Relaxed crystal structures

Ca4Ru2P (C2), relaxed in r2SCAN:
{"group": "C2", "cell": {"a": 12.11, "b": 9.856, "c": 8.481, "beta": 134.2}, "sites": [["Ca", "4c", 0.0526, 0, 0.3501], ["Ca", "4c", 0.066, 0.344, 0.256], ["Ca", "4c", 0.191, 0.6614, 0.1236], ["Ca", "4c", 0.2007, 0.5058, 0.7518], ["Ru", "4c", 0.0531, 0.6969, 0.3785], ["Ru", "4c", 0.1727, 0.8096, 0.7299], ["P", "2a", 0, 0.118, 0], ["P", "2b", 0, 0.2517, 0.5]]}
